Relaxed surfaces of ScCl2 (P63/mmc)

Miller indices refer to the conventional cell with roughly a = 3.5 Å, c = 12.7 Å. A slab's termination, or an adsorbate's site, needn't be the most stable one. Unless it was free, the lattice is the bulk crystal's, which may come from another functional.

A (0001) slab (4 Cl and 2 Sc atoms), relaxed in r2SCAN+D4:
6
Lattice="3.485 0 0 -1.7425 3.0181 0 0 0 24.5505" pbc="T T F"
Cl 1.742 1.006 7.45
Sc 0 2.012 9.077
Cl 1.742 1.006 10.704
Cl 0 2.012 13.846
Sc 1.742 1.006 15.473
Cl 0 2.012 17.101
